Relaxed structures: Ni(111) on AlF3(11−20) (rhombohedral trifluoride structure)

The metal film is strained to fit the substrate, and the learned potential PET-MAD placed it. DFT then relaxed the substrate's upper half and the film's two nearest planes, with the rest of the film rigid.

The substrate's slab alone (16 Al and 48 F atoms), relaxed in r2SCAN+rVV10:
64
Lattice="-6.65 4.9942 0 -7.2175 -4.9942 0 0 0 29.2179" pbc="T T F"
F -6.466 -0.872 5.501
F -10.87 0.873 5.5
F -3.936 0.872 5.5
F -6.182 4.122 5.501
F -8.668 0 6.392
F -1.734 0 6.392
Al -6.921 -0.057 6.851
Al -10.415 0.057 6.85
Al -3.481 0.057 6.85
Al -6.637 4.937 6.851
F -12.135 0 7.476
F -5.201 0 7.476
F -7.426 -3.464 7.646
F -10.193 -1.53 7.646
F -3.259 -1.53 7.646
F -7.142 1.531 7.646
F -7.367 -1.031 8.249
F -9.968 1.031 8.248
F -3.035 1.031 8.248
F -7.083 3.963 8.249
F -5.343 -2.497 8.707
F -5.059 2.497 8.707
Al -10.549 -2.469 9.167
Al -7.069 -2.525 9.167
Al -3.616 -2.469 9.167
Al -6.786 2.47 9.167
F -8.809 -2.497 9.636
F -8.526 2.497 9.636
F -6.81 -3.998 10.129
F -10.808 -0.996 10.129
F -3.874 -0.996 10.129
F -6.526 0.996 10.129
F -6.691 -1.527 10.636
F -10.644 1.527 10.636
F -3.71 1.526 10.636
F -6.407 3.467 10.636
F -8.666 0.003 11.105
F -1.734 -0.002 11.108
Al -10.405 0.032 11.576
Al -6.929 -0.032 11.578
Al -3.471 0.032 11.579
Al -6.645 4.962 11.578
F -12.133 -0.001 12.027
F -5.201 -0.001 12.028
F -7.511 -3.532 12.496
F -10.105 -1.466 12.489
F -3.177 -1.461 12.503
F -7.223 1.46 12.501
F -7.283 -0.967 13.104
F -10.052 0.963 13.103
F -3.119 0.967 13.105
F -6.997 4.029 13.104
F -5.343 -2.497 13.267
F -5.058 2.493 13.266
Al -7.063 -2.558 13.893
Al -10.555 -2.432 13.889
Al -3.623 -2.443 13.896
Al -6.777 2.44 13.896
F -8.81 -2.499 14.355
F -8.525 2.495 14.353
F -6.611 -3.387 15.237
F -11.006 -1.574 15.217
F -4.081 -1.641 15.253
F -6.317 1.635 15.252

The substrate's slab alone (16 Al and 48 F atoms), relaxed in r2SCAN+rVV10:
64
Lattice="-6.65 4.9942 0 -7.2175 -4.9942 0 0 0 29.2179" pbc="T T F"
F -6.466 -0.872 5.501
F -10.87 0.873 5.5
F -3.936 0.872 5.5
F -6.182 4.122 5.501
F -8.668 0 6.392
F -1.734 0 6.392
Al -6.921 -0.057 6.851
Al -10.415 0.057 6.85
Al -3.481 0.057 6.85
Al -6.637 4.937 6.851
F -12.135 0 7.476
F -5.201 0 7.476
F -7.426 -3.464 7.646
F -10.193 -1.53 7.646
F -3.259 -1.53 7.646
F -7.142 1.531 7.646
F -7.367 -1.031 8.249
F -9.968 1.031 8.248
F -3.035 1.031 8.248
F -7.083 3.963 8.249
F -5.343 -2.497 8.707
F -5.059 2.497 8.707
Al -10.549 -2.469 9.167
Al -7.069 -2.525 9.167
Al -3.616 -2.469 9.167
Al -6.786 2.47 9.167
F -8.809 -2.497 9.636
F -8.526 2.497 9.636
F -6.81 -3.998 10.129
F -10.808 -0.996 10.129
F -3.874 -0.996 10.129
F -6.526 0.996 10.129
F -6.693 -1.528 10.637
F -10.642 1.528 10.637
F -3.709 1.528 10.637
F -6.409 3.466 10.637
F -8.668 0 11.107
F -1.734 0 11.107
Al -10.405 0.032 11.578
Al -6.93 -0.032 11.578
Al -3.472 0.032 11.578
Al -6.646 4.962 11.578
F -12.134 0 12.027
F -5.201 0 12.027
F -7.51 -3.532 12.497
F -10.109 -1.462 12.498
F -3.175 -1.462 12.498
F -7.226 1.462 12.497
F -7.283 -0.965 13.104
F -10.052 0.965 13.104
F -3.118 0.965 13.104
F -6.999 4.029 13.104
F -5.342 -2.497 13.265
F -5.058 2.497 13.265
Al -7.062 -2.557 13.893
Al -10.556 -2.439 13.894
Al -3.622 -2.439 13.894
Al -6.778 2.438 13.893
F -8.809 -2.497 14.355
F -8.525 2.497 14.355
F -6.605 -3.382 15.238
F -11.014 -1.618 15.241
F -4.08 -1.618 15.241
F -6.321 1.612 15.238

The strained film alone (56 Ni atoms), relaxed in r2SCAN+rVV10:
56
Lattice="-6.65 4.9942 0 -7.2175 -4.9942 0 0 0 29.2179" pbc="T T F"
Ni -5.981 -3.612 17.46
Ni -8.437 -3.255 17.46
Ni -4.393 -1.828 17.46
Ni -6.849 -1.471 17.46
Ni -9.306 -1.115 17.46
Ni -11.762 -0.758 17.46
Ni -2.806 -0.044 17.46
Ni -5.262 0.312 17.46
Ni -7.718 0.669 17.46
Ni -10.175 1.026 17.46
Ni -3.675 2.096 17.46
Ni -6.131 2.453 17.46
Ni -8.587 2.809 17.46
Ni -7 4.593 17.46
Ni -4.664 -3.175 19.472
Ni -7.12 -2.818 19.472
Ni -9.576 -2.461 19.472
Ni -3.077 -1.391 19.472
Ni -5.533 -1.034 19.472
Ni -7.989 -0.678 19.472
Ni -10.445 -0.321 19.472
Ni -12.901 0.036 19.472
Ni -1.49 0.392 19.472
Ni -3.946 0.749 19.472
Ni -6.402 1.106 19.472
Ni -8.858 1.463 19.472
Ni -4.815 2.89 19.472
Ni -7.271 3.246 19.472
Ni -7.393 -4.164 21.494
Ni -5.806 -2.38 21.494
Ni -8.262 -2.023 21.494
Ni -10.718 -1.667 21.494
Ni -1.763 -0.953 21.494
Ni -4.219 -0.596 21.494
Ni -6.675 -0.24 21.494
Ni -9.131 0.117 21.494
Ni -11.587 0.474 21.494
Ni -2.631 1.187 21.494
Ni -5.088 1.544 21.494
Ni -7.544 1.901 21.494
Ni -10 2.257 21.494
Ni -5.956 3.684 21.494
Ni -6.045 -3.688 23.495
Ni -8.501 -3.331 23.495
Ni -4.458 -1.904 23.495
Ni -6.914 -1.548 23.495
Ni -9.37 -1.191 23.495
Ni -11.826 -0.834 23.495
Ni -2.871 -0.121 23.495
Ni -5.327 0.236 23.495
Ni -7.783 0.593 23.495
Ni -10.239 0.949 23.495
Ni -3.74 2.02 23.495
Ni -6.196 2.376 23.495
Ni -8.652 2.733 23.495
Ni -7.065 4.517 23.495
